Relaxed point defects in KBiO3 (R-3)

Each is one defect in a periodic cell, named by the atoms that it adds and removes. Nearby atoms may have rearranged, and its site needn't be the most stable one. Unless it was free, the lattice is the bulk crystal's, which may come from another functional.

One O vacancy (Bi14K14O41), relaxed in r2SCAN:
69
Lattice="2.8466 8.2174 -6.0914 -5.6932 6.574 6.0914 5.6932 16.4349 6.0914" pbc="T T T"
O 0.969 8.574 -3.556
O 4.136 13.608 -3.471
Bi 2.761 8.238 -2.651
Bi 0.078 9.994 -2.171
Bi 3.042 14.917 -2.193
O 1.944 9.569 -1.2
O 4.8 14.698 -1.092
O 2.387 16.598 -1.087
O 4.646 18.503 -1.054
O -0.363 11.67 -1.003
O 1.884 13.565 -1.049
K 0.224 6.655 0.254
K 2.961 11.611 0.295
K 0.153 16.534 0.37
K 5.831 22.99 1.146
K 0.203 3.391 1.318
K 0.156 13.332 1.293
K 2.913 18.079 1.348
O -2.246 13.098 2.454
O -1.63 16.029 2.545
O -2.092 3.323 2.636
O -1.454 6.346 2.587
O 0.727 8.296 2.572
O -1.61 10.257 2.607
O 1.301 11.317 2.59
O 3.614 13.176 2.6
O 1.359 15.273 2.601
O 4.295 16.227 2.575
O 4.11 20.126 2.618
O 1.351 21.09 2.587
O 3.55 23.07 2.558
O 0.648 18.053 2.738
O 6.986 21.165 2.653
Bi 0.158 9.961 3.722
Bi 3.065 14.906 3.702
Bi 2.966 24.747 3.721
Bi -2.628 5.049 3.754
Bi 0.163 19.815 3.807
Bi 5.847 19.8 3.78
Bi -2.687 11.56 3.884
Bi 2.984 11.615 3.892
Bi 3.013 21.461 3.89
Bi 0.179 16.489 4.103
O -0.935 11.298 4.998
O 2.398 13.291 5.002
O -3.057 13.385 4.991
O 4.8 15.084 4.97
O 2.127 16.214 5.046
O 4.767 21.138 5.032
O 2.448 23.151 5.018
O 4.667 25.048 5.038
O 1.861 26.004 5.044
O -3.722 6.35 5.05
O -3.858 10.317 5.098
O 5.296 18.198 5.073
O 1.869 20.183 5.066
O -0.38 18.376 5.197
K 0.21 13.098 6.435
K 2.973 18.237 6.394
K 0.197 23.204 6.393
K 3.028 27.943 6.356
K -2.728 14.824 7.411
K 0.146 19.953 7.355
K 3.039 24.685 7.351
O -1.643 16.829 8.696
O 1.359 21.845 8.693
O 1.218 17.984 8.761
O 0.817 24.727 8.755
Bi 0.217 23.094 10.012
